Relaxed crystal structures

Ba2FeNi2N2 (Cmce), relaxed in r2SCAN:
{"group": "Cmce", "cell": {"a": 7.121, "b": 10.426, "c": 7.506}, "sites": [["Ba", "8f", 0, 0.1663, 0.4126], ["Fe", "4a", 0, 0, 0], ["Ni", "8e", 0.25, 0.4239, 0.25], ["N", "8f", 0, 0.0745, 0.7733]]}

Ba3Mn2Ni4As6 (I4/mmm), relaxed in r2SCAN:
{"group": "I4/mmm", "cell": {"a": 4.127, "c": 37.274}, "sites": [["Ba", "2a", 0, 0, 0], ["Ba", "4e", 0, 0, 0.3409], ["Mn", "4d", 0, 0.5, 0.25], ["Ni", "8g", 0, 0.5, 0.0794], ["As", "4e", 0, 0, 0.4505], ["As", "4e", 0, 0, 0.1089], ["As", "4e", 0, 0, 0.2102]]}

Ca3Mn2Ni4As6 (I4/mmm), relaxed in r2SCAN:
{"group": "I4/mmm", "cell": {"a": 4.036, "c": 32.956}, "sites": [["Ca", "2a", 0, 0, 0], ["Ca", "4e", 0, 0, 0.3454], ["Mn", "4d", 0, 0.5, 0.25], ["Ni", "8g", 0, 0.5, 0.0757], ["As", "4e", 0, 0, 0.4597], ["As", "4e", 0, 0, 0.1115], ["As", "4e", 0, 0, 0.2043]]}

Ba2CuNiMn2N3 (Immm), relaxed in r2SCAN:
{"group": "Immm", "cell": {"a": 3.62, "b": 3.712, "c": 22.251}, "sites": [["Ba", "4i", 0, 0, 0.1243], ["Mn", "4j", 0.5, 0, 0.2501], ["Ni", "2b", 0.5, 0, 0], ["Cu", "2d", 0, 0.5, 0], ["N", "2a", 0, 0, 0], ["N", "4i", 0, 0, 0.2977]]}

CaNiMn4N4 (P21/m), relaxed in r2SCAN:
{"group": "P2_1/m", "cell": {"a": 5.916, "b": 3.219, "c": 12.46, "beta": 98.35}, "sites": [["Ca", "2e", 0.2482, 0.25, 0.4832], ["Ni", "2e", 0.8156, 0.25, 0.0039], ["Mn", "2e", 0.0092, 0.25, 0.8265], ["Mn", "2e", 0.4719, 0.25, 0.1081], ["Mn", "2e", 0.5694, 0.25, 0.6992], ["Mn", "2e", 0.843, 0.25, 0.3136], ["N", "2e", 0.5605, 0.25, 0.3839], ["N", "2e", 0.6876, 0.25, 0.8582], ["N", "2e", 0.8002, 0.25, 0.1519], ["N", "2e", 0.9518, 0.25, 0.6513]]}

BaMnNi2AlAs2 (I4/mmm), relaxed in r2SCAN:
{"group": "I4/mmm", "cell": {"a": 4.07, "c": 31.675}, "sites": [["Al", "2a", 0, 0, 0], ["Al", "2b", 0, 0, 0.5], ["Ba", "4e", 0, 0, 0.3586], ["Mn", "4d", 0, 0.5, 0.25], ["Ni", "8g", 0, 0.5, 0.0445], ["As", "4e", 0, 0, 0.0839], ["As", "4e", 0, 0, 0.2026]]}

Ba2Mn2Ni4BeSiAs4 (I4/mmm), relaxed in r2SCAN:
{"group": "I4/mmm", "cell": {"a": 3.973, "c": 31.866}, "sites": [["Be", "2a", 0, 0, 0], ["Si", "2b", 0, 0, 0.5], ["Ba", "4e", 0, 0, 0.3601], ["Mn", "4d", 0, 0.5, 0.25], ["Ni", "8g", 0, 0.5, 0.0399], ["As", "4e", 0, 0, 0.0806], ["As", "4e", 0, 0, 0.2017]]}

Ba2Mn2Ni8Be5SiAs4 (I4/mmm), relaxed in r2SCAN:
{"group": "I4/mmm", "cell": {"a": 3.859, "c": 42.724}, "sites": [["Be", "2a", 0, 0, 0], ["Si", "2b", 0, 0, 0.5], ["Be", "4e", 0, 0, 0.0597], ["Be", "4e", 0, 0, 0.4393], ["Ba", "4e", 0, 0, 0.3342], ["Mn", "4d", 0, 0.5, 0.25], ["Ni", "8g", 0, 0.5, 0.0301], ["Ni", "8g", 0, 0.5, 0.0891], ["As", "4e", 0, 0, 0.1206], ["As", "4e", 0, 0, 0.2131]]}

Ba2Mn2Co4Ni4Be3Si3As4 (I4/mmm), relaxed in r2SCAN:
{"group": "I4/mmm", "cell": {"a": 3.859, "c": 43.217}, "sites": [["Si", "2a", 0, 0, 0], ["Be", "2b", 0, 0, 0.5], ["Be", "4e", 0, 0, 0.0611], ["Si", "4e", 0, 0, 0.4393], ["Ba", "4e", 0, 0, 0.3333], ["Mn", "4d", 0, 0.5, 0.25], ["Co", "8g", 0, 0.5, 0.0301], ["Ni", "8g", 0, 0.5, 0.0903], ["As", "4e", 0, 0, 0.122], ["As", "4e", 0, 0, 0.2135]]}

Sr2Mn2Co4Ni4Be3Si3As4 (I4/mmm), relaxed in r2SCAN:
{"group": "I4/mmm", "cell": {"a": 3.838, "c": 42.049}, "sites": [["Si", "2a", 0, 0, 0], ["Be", "2b", 0, 0, 0.5], ["Be", "4e", 0, 0, 0.0631], ["Si", "4e", 0, 0, 0.4374], ["Sr", "4e", 0, 0, 0.3319], ["Mn", "4d", 0, 0.5, 0.25], ["Co", "8g", 0, 0.5, 0.031], ["Ni", "8g", 0, 0.5, 0.0933], ["As", "4e", 0, 0, 0.1262], ["As", "4e", 0, 0, 0.212]]}

Th4Mn2Ni8Be3Si3As4N4 (I4/mmm), relaxed in r2SCAN:
{"group": "I4/mmm", "cell": {"a": 3.987, "c": 51.102}, "sites": [["Si", "2a", 0, 0, 0], ["Be", "2b", 0, 0, 0.5], ["Be", "4e", 0, 0, 0.0506], ["Si", "4e", 0, 0, 0.4494], ["Th", "4e", 0, 0, 0.3643], ["Th", "4e", 0, 0, 0.1823], ["N", "8g", 0, 0.5, 0.1591], ["Mn", "4d", 0, 0.5, 0.25], ["Ni", "8g", 0, 0.5, 0.0246], ["Ni", "8g", 0, 0.5, 0.0743], ["As", "4e", 0, 0, 0.0998], ["As", "4e", 0, 0, 0.2803]]}
